Relaxed structures: Pmmn Ag3Sn(100) on R-3m CaCN2(01-12)

3 cells of Ag3Sn(100) on 5 of CaCN2(01-12), with [001] along [01-1-1]; the film is strained by +4.1% and +1.5% in the plane and −2.6% along its normal. The learned potential PET-MAD placed the film on the substrate, for up to three pairs of terminations. DFT then relaxed up to 6 Å on each side of the interface, with the rest of the substrate held and the rest of the film rigid, and the same atoms of each slab alone.

The interface (45 Ag, 35 C, 35 Ca, 70 N and 15 Sn atoms), relaxed in r2SCAN+rVV10:
200
Lattice="0 5.3789 0 -18.3345 0 0 0 0 44.8" pbc="T T F"
N -16.499 1.681 7.251
N -12.832 1.681 7.251
N -9.165 1.681 7.251
N -5.499 1.681 7.251
N -1.832 1.681 7.251
C -16.498 0.521 7.616
C -12.832 0.521 7.616
C -9.165 0.521 7.616
C -5.498 0.521 7.616
C -1.831 0.521 7.616
Ca -18.331 3.148 7.693
Ca -14.664 3.148 7.693
Ca -10.997 3.148 7.693
Ca -7.33 3.148 7.693
Ca -3.663 3.148 7.693
N -16.498 4.724 8.006
N -12.831 4.724 8.006
N -9.164 4.724 8.006
N -5.497 4.724 8.006
N -1.83 4.724 8.006
N -14.668 2.965 10.093
N -11.001 2.965 10.093
N -7.334 2.965 10.093
N -3.667 2.965 10.093
N 0 2.965 10.093
Ca -16.499 4.524 10.513
Ca -12.832 4.524 10.513
Ca -9.165 4.524 10.513
Ca -5.499 4.524 10.513
Ca -1.832 4.524 10.513
C -14.667 1.831 10.554
C -11.001 1.831 10.554
C -7.334 1.831 10.554
C -3.667 1.831 10.554
C 0 1.831 10.554
N -14.667 0.696 11.015
N -11 0.696 11.015
N -7.333 0.696 11.015
N -3.666 0.696 11.015
N 0.001 0.696 11.015
N -16.501 4.2 12.973
N -12.834 4.2 12.973
N -9.167 4.2 12.973
N -5.5 4.2 12.973
N -1.833 4.2 12.973
Ca -14.668 0.379 13.457
Ca -11.001 0.379 13.457
Ca -7.334 0.379 13.457
Ca -3.667 0.379 13.457
Ca 0 0.379 13.457
C -16.501 3.069 13.457
C -12.834 3.069 13.457
C -9.167 3.069 13.457
C -5.5 3.069 13.457
C -1.833 3.069 13.457
N -16.501 1.938 13.942
N -12.834 1.938 13.942
N -9.167 1.938 13.942
N -5.5 1.938 13.942
N -1.833 1.938 13.942
N -14.668 0.071 15.893
N -11.001 0.071 15.893
N -7.334 0.071 15.893
N -3.667 0.071 15.893
N 0 0.071 15.893
Ca -16.501 1.629 16.377
Ca -12.834 1.629 16.377
Ca -9.167 1.629 16.377
Ca -5.5 1.629 16.377
Ca -1.833 1.629 16.377
C -14.668 4.319 16.377
C -11.001 4.319 16.377
C -7.334 4.319 16.377
C -3.667 4.319 16.377
C 0 4.319 16.377
N -14.668 3.188 16.861
N -11.001 3.188 16.861
N -7.334 3.188 16.861
N -3.667 3.188 16.861
N 0 3.188 16.861
N -16.501 1.321 18.812
N -12.834 1.321 18.812
N -9.167 1.321 18.812
N -5.5 1.321 18.812
N -1.833 1.321 18.812
C -16.501 0.19 19.296
C -12.834 0.19 19.296
C -9.167 0.19 19.296
C -5.5 0.19 19.296
C -1.833 0.19 19.296
Ca -14.668 2.879 19.296
Ca -11.001 2.879 19.296
Ca -7.334 2.879 19.296
Ca -3.667 2.879 19.296
Ca 0 2.879 19.296
N -16.501 4.438 19.78
N -12.834 4.438 19.78
N -9.167 4.438 19.78
N -5.5 4.438 19.78
N -1.833 4.438 19.78
N -18.329 2.57 21.729
N -14.666 2.588 21.733
N -11.002 2.593 21.733
N -7.343 2.577 21.731
N -3.668 2.564 21.726
C -7.325 1.444 22.203
C -3.667 1.431 22.196
C -0.008 1.439 22.204
C -14.667 1.454 22.202
C -11.009 1.459 22.202
Ca -16.504 4.146 22.203
Ca -12.835 4.14 22.229
Ca -5.502 4.121 22.206
Ca -1.833 4.121 22.204
Ca -9.168 4.156 22.205
N -14.667 0.32 22.673
N -11.015 0.326 22.672
N -7.308 0.311 22.674
N -3.666 0.297 22.668
N -0.021 0.307 22.68
N -5.504 3.845 24.648
N -1.835 3.838 24.639
N -16.497 3.885 24.623
N -9.181 3.911 24.627
N -12.834 3.909 24.708
C -16.55 2.725 25.025
C -9.13 2.741 25.005
Ca -7.319 0.044 25.095
Ca -3.665 0.048 25.078
Ca -0.019 0.028 25.099
Ca -14.691 0.097 25.09
Ca -10.991 0.112 25.093
C -5.489 2.699 25.089
C -1.837 2.693 25.079
C -12.848 2.751 25.125
N -9.084 1.588 25.407
N -1.841 1.55 25.527
N -16.597 1.577 25.451
N -12.86 1.599 25.549
N -5.473 1.556 25.536
Ag -17.175 1.636 27.971
Ag -5.173 1.573 27.963
Ag -2.002 1.565 27.96
Ag -8.29 1.659 28.002
Ag -14.204 1.671 28.083
Ag -11.219 1.68 28.13
Sn -3.573 4.195 28.117
Sn -15.754 4.299 28.081
Ag -12.72 4.267 28.125
Sn -9.707 4.323 28.067
Ag -6.693 4.199 28.182
Ag -0.454 4.183 28.198
Ag -3.572 0.709 30.319
Sn -6.632 0.768 30.327
Sn -0.503 0.783 30.311
Ag -15.787 0.702 30.378
Sn -12.739 0.716 30.403
Ag -9.673 0.697 30.399
Ag -17.22 3.321 30.405
Ag -8.239 3.332 30.411
Ag -5.076 3.324 30.389
Ag -2.078 3.325 30.394
Ag -14.261 3.367 30.413
Ag -11.194 3.377 30.425
Ag -17.323 1.625 32.7
Ag -14.263 1.632 32.7
Ag -11.211 1.625 32.7
Ag -8.152 1.632 32.7
Ag -5.1 1.625 32.7
Ag -2.04 1.632 32.7
Sn -15.79 4.291 32.699
Ag -12.728 4.25 32.7
Sn -9.679 4.291 32.699
Ag -6.617 4.25 32.7
Sn -3.567 4.291 32.699
Ag -0.505 4.25 32.7
Ag -15.79 0.676 35.017
Sn -12.736 0.711 35.031
Ag -9.678 0.676 35.017
Sn -6.625 0.711 35.031
Ag -3.567 0.676 35.017
Sn -0.513 0.711 35.031
Ag -17.266 3.393 35.028
Ag -14.313 3.395 35.025
Ag -11.154 3.393 35.028
Ag -8.201 3.395 35.025
Ag -5.043 3.393 35.028
Ag -2.09 3.395 35.025
Ag -17.281 1.624 37.289
Ag -14.301 1.623 37.289
Ag -11.169 1.624 37.289
Ag -8.189 1.623 37.289
Ag -5.058 1.624 37.289
Ag -2.078 1.623 37.289
Ag -12.736 4.221 37.297
Ag -6.624 4.221 37.297
Ag -0.512 4.221 37.297
Sn -15.791 4.258 37.552
Sn -9.679 4.258 37.552
Sn -3.568 4.258 37.552

The strained slab of Pmmn Ag3Sn(100) alone (45 Ag and 15 Sn atoms), relaxed in r2SCAN+rVV10:
60
Lattice="0 5.3789 0 -18.3345 0 0 0 0 23.04" pbc="T T F"
Sn -15.8 4.268 6.755
Sn -9.691 4.267 6.755
Sn -3.578 4.265 6.754
Ag -17.275 1.62 6.91
Ag -14.317 1.621 6.909
Ag -11.179 1.615 6.909
Ag -8.222 1.622 6.911
Ag -5.057 1.615 6.911
Ag -2.102 1.618 6.912
Ag -12.744 4.184 6.925
Ag -6.631 4.177 6.927
Ag -0.521 4.178 6.927
Ag -15.801 0.67 9.214
Sn -12.748 0.718 9.166
Ag -9.694 0.669 9.214
Sn -6.639 0.721 9.162
Ag -3.58 0.665 9.214
Sn -0.522 0.721 9.163
Ag -17.279 3.375 9.206
Ag -14.32 3.378 9.206
Ag -11.167 3.373 9.204
Ag -8.208 3.379 9.207
Ag -5.056 3.371 9.206
Ag -2.097 3.378 9.207
Ag -17.335 1.609 11.519
Ag -14.275 1.616 11.519
Ag -11.224 1.609 11.519
Ag -8.164 1.616 11.519
Ag -5.112 1.609 11.519
Ag -2.052 1.616 11.519
Ag -12.741 4.234 11.519
Ag -6.629 4.234 11.519
Ag -0.517 4.234 11.519
Sn -15.802 4.275 11.518
Sn -9.691 4.275 11.518
Sn -3.579 4.275 11.518
Ag -15.802 0.66 13.836
Ag -9.69 0.66 13.836
Ag -3.579 0.66 13.836
Ag -17.278 3.377 13.847
Ag -14.325 3.379 13.844
Ag -11.167 3.377 13.847
Ag -8.213 3.379 13.844
Ag -5.055 3.377 13.847
Ag -2.102 3.379 13.844
Sn -12.749 0.695 13.85
Sn -6.637 0.695 13.85
Sn -0.526 0.695 13.85
Ag -17.293 1.608 16.108
Ag -14.313 1.607 16.108
Ag -11.181 1.608 16.108
Ag -8.202 1.607 16.108
Ag -5.07 1.608 16.108
Ag -2.09 1.607 16.108
Ag -12.748 4.205 16.116
Ag -6.636 4.205 16.116
Ag -0.525 4.205 16.116
Sn -15.803 4.242 16.371
Sn -9.691 4.242 16.371
Sn -3.58 4.242 16.371
